Relaxed surfaces of Nd3La5O12 (P3m1)

Miller indices refer to the conventional cell with roughly a = 7.8 Å, c = 6.1 Å. A slab's termination, or an adsorbate's site, needn't be the most stable one. Unless it was free, the lattice is the bulk crystal's, which may come from another functional.

A (0001) slab (10 La, 6 Nd and 24 O atoms), relaxed in r2SCAN with the first 16 atoms held:
40
Lattice="7.8087 0 0 -3.9043 6.7625 0 0 0 26.0615" pbc="T T F"
Nd 0 2.268 11.536
La 3.904 2.254 11.509
Nd -1.94 5.629 11.536
Nd 1.94 5.629 11.536
O 1.941 1.121 12.129
O 5.867 1.121 12.129
O 3.904 4.521 12.129
O 0 4.508 12.155
O 0 2.247 13.907
O -1.959 5.639 13.907
O 1.959 5.639 13.907
O 3.904 2.254 13.951
La 1.938 1.119 14.611
La 5.871 1.119 14.611
La 0 4.508 14.627
La 3.904 4.525 14.611
O 0 2.24 7.879
O -1.965 5.643 7.879
O 1.965 5.643 7.879
O 3.904 2.254 7.98
La 1.931 1.115 8.53
La 5.878 1.115 8.53
La 0 4.508 8.533
La 3.904 4.533 8.53
O 0 0 10.023
O -1.889 3.418 10.064
O 1.889 3.418 10.064
O 0 6.689 10.064
O 0 0 16.063
O -1.882 3.422 16.14
O 1.882 3.422 16.14
O 0 6.681 16.14
Nd 0 2.282 17.621
Nd -1.928 5.622 17.621
Nd 1.928 5.622 17.621
La 3.904 2.254 17.654
O 1.937 1.118 18.21
O 5.872 1.118 18.21
O 3.904 4.526 18.21
O 0 4.508 18.311

A (11-20) slab (15 La, 9 Nd and 36 O atoms), relaxed in r2SCAN:
60
Lattice="6.0865 0 0 0 13.525 0 0 0 27.3819" pbc="T T F"
La 4.15 12.486 7.523
O 1.951 12.316 7.605
O 3.764 1.004 7.893
Nd 1.413 1.187 8.225
O 0.258 3.11 8.309
O 4.145 11.305 9.396
La 4.567 2.454 9.746
O 2.275 9.069 9.733
La 1.577 11.204 9.714
O 3.678 4.583 9.763
O 0.255 0.053 9.899
Nd 1.405 4.499 9.862
La 4.595 8.821 9.87
O 2.219 2.258 9.995
O 5.971 6.91 10.193
O 5.991 10.078 11.493
O 6.073 3.465 11.635
O 2.31 12.256 11.631
La 4.732 12.369 11.634
La 4.515 5.652 11.668
Nd 1.464 7.927 11.706
Nd 1.63 1.032 11.802
O 4.017 1.05 11.795
O 2.083 5.696 11.8
O 3.824 7.965 11.766
O 2.143 2.259 13.691
La 4.625 2.29 13.691
O 3.937 4.476 13.691
La 1.47 4.555 13.691
O 6.032 6.964 13.691
La 4.615 8.996 13.691
O 2.058 9.125 13.691
Nd 1.716 11.338 13.691
O 4.068 11.347 13.691
O 0.263 13.384 13.691
Nd 1.63 1.032 15.58
O 4.017 1.05 15.587
O 2.083 5.696 15.582
O 3.824 7.965 15.616
O 6.073 3.465 15.747
La 4.515 5.652 15.714
Nd 1.464 7.927 15.676
La 4.732 12.369 15.748
O 2.31 12.256 15.751
O 5.991 10.078 15.889
O 5.971 6.91 17.189
O 2.219 2.258 17.387
O 0.255 0.053 17.483
Nd 1.405 4.499 17.52
La 4.595 8.821 17.512
La 4.567 2.454 17.636
O 3.678 4.583 17.619
O 2.275 9.069 17.649
La 1.577 11.204 17.668
O 4.145 11.305 17.986
O 0.258 3.11 19.073
Nd 1.413 1.187 19.156
O 3.764 1.004 19.489
O 1.951 12.316 19.777
La 4.15 12.486 19.859

A (02-21) slab (20 La, 12 Nd and 48 O atoms), relaxed in r2SCAN with the first 32 atoms held:
80
Lattice="7.8087 0 0 -3.9043 13.9253 0 0 0 26.383" pbc="T T F"
La 3.904 5.54 11.465
Nd 0 5.557 11.49
Nd -1.964 12.53 11.473
Nd 1.964 12.53 11.473
O 1.905 3.672 11.748
O 5.903 3.672 11.748
O 0 10.617 11.707
O 3.904 10.674 11.677
La 3.904 1.828 12.001
La 0 1.85 11.994
La -1.938 8.803 11.979
La 1.938 8.803 11.979
O 1.959 0.671 12.633
O 5.85 0.671 12.633
O 0 7.64 12.623
O 3.904 7.675 12.651
O 0 5.01 13.75
O 3.904 4.981 13.748
O -1.941 11.953 13.732
O 1.941 11.953 13.732
Nd 1.94 3.925 14.428
Nd 5.868 3.925 14.428
Nd 0 10.878 14.446
La 3.904 10.861 14.421
O 0 2.069 14.632
O 3.904 2.013 14.663
O -1.905 8.992 14.703
O 1.905 8.992 14.703
La 1.967 0.198 14.935
La 5.842 0.198 14.935
La 0 7.171 14.95
La 3.904 7.149 14.957
O 1.94 1.37 7.928
O 5.869 1.37 7.928
O 0 8.313 7.934
O 3.904 8.315 7.937
La 3.904 0.272 8.533
Nd 0 0.285 8.593
Nd -1.958 7.252 8.573
Nd 1.958 7.252 8.573
O 0 5.154 8.948
O 3.904 5.202 8.908
La 1.938 3.464 9.043
La 5.87 3.464 9.043
O -1.992 12.141 8.957
O 1.992 12.141 8.957
La 0 10.407 9.065
La 3.904 10.436 9.054
O 0 2.32 9.718
O 3.904 2.349 9.735
O -1.945 9.281 9.72
O 1.945 9.281 9.72
O 1.939 6.675 10.79
O 5.87 6.675 10.79
O 0 13.622 10.787
O 3.904 13.644 10.806
O 1.956 5.969 15.633
O 5.853 5.969 15.633
O 0 12.924 15.603
O 3.904 12.967 15.667
O 1.934 3.352 16.651
O 5.875 3.352 16.651
O 0 10.339 16.662
O 3.904 10.3 16.661
La 0 2.261 17.343
Nd 3.904 2.257 17.29
Nd -1.929 9.233 17.299
Nd 1.929 9.233 17.299
O 2.086 0.525 17.498
O 5.723 0.525 17.498
O 0 7.53 17.49
O 3.904 7.473 17.483
La 1.965 5.427 17.884
La 5.843 5.427 17.884
La 3.904 12.331 17.906
La 0 12.43 17.876
O 0 4.295 18.488
O 3.904 4.277 18.475
O -1.958 11.23 18.483
O 1.958 11.23 18.483

A (01-11) slab (15 La, 9 Nd and 36 O atoms), relaxed in r2SCAN with the first 26 atoms held:
60
Lattice="7.8087 0 0 -3.9043 9.0982 0 0 0 29.2225" pbc="T T F"
O 0 0.94 12.253
O 3.904 0.964 12.292
O 3.904 4.117 12.344
O 0 4.053 12.355
O 0 7.159 12.454
O 3.904 7.185 12.464
Nd -1.964 5.939 12.754
Nd 1.964 5.939 12.754
La 0 8.816 14.301
La 3.904 8.839 14.302
O -1.946 7.516 14.523
O 1.946 7.516 14.523
O 1.905 1.543 14.66
O 5.903 1.543 14.66
O -1.941 4.659 14.703
O 1.941 4.659 14.703
Nd 0 3.41 15.03
La 3.904 3.402 15
La -1.938 6.321 16.546
La 1.938 6.321 16.546
O 0 5.012 16.777
O 3.904 5.036 16.816
O 0 8.125 16.879
O 3.904 8.188 16.868
O 3.904 2.132 16.978
O 0 2.159 16.988
O 3.904 3.473 8.006
O 0 3.016 8.057
O 3.904 0.517 8.206
Nd 2.137 2.048 8.3
Nd 5.671 2.048 8.3
La 0 4.678 9.793
La 3.904 4.889 9.84
O 1.835 0.63 10.143
O 5.974 0.63 10.143
O 1.983 3.5 10.084
O 5.825 3.5 10.084
O -1.993 6.478 10.23
O 1.993 6.478 10.23
La 0 8.447 10.267
Nd 3.904 8.411 10.581
La 1.948 2.232 12.028
La 5.861 2.232 12.028
Nd 1.935 0.936 17.23
Nd 5.874 0.936 17.23
La 0 3.859 18.737
La 3.904 3.721 18.96
O 1.863 2.464 19.096
O 5.945 2.464 19.096
O -1.828 5.731 19.074
O 1.828 5.731 19.074
O -1.935 8.709 19.131
O 1.935 8.709 19.131
Nd 0 7.406 19.358
La 3.904 7.518 19.451
La 2.117 1.05 21.003
La 5.691 1.05 21.003
O 3.904 2.549 21.065
O 0 8.71 21.234
O 3.904 9.06 21.191
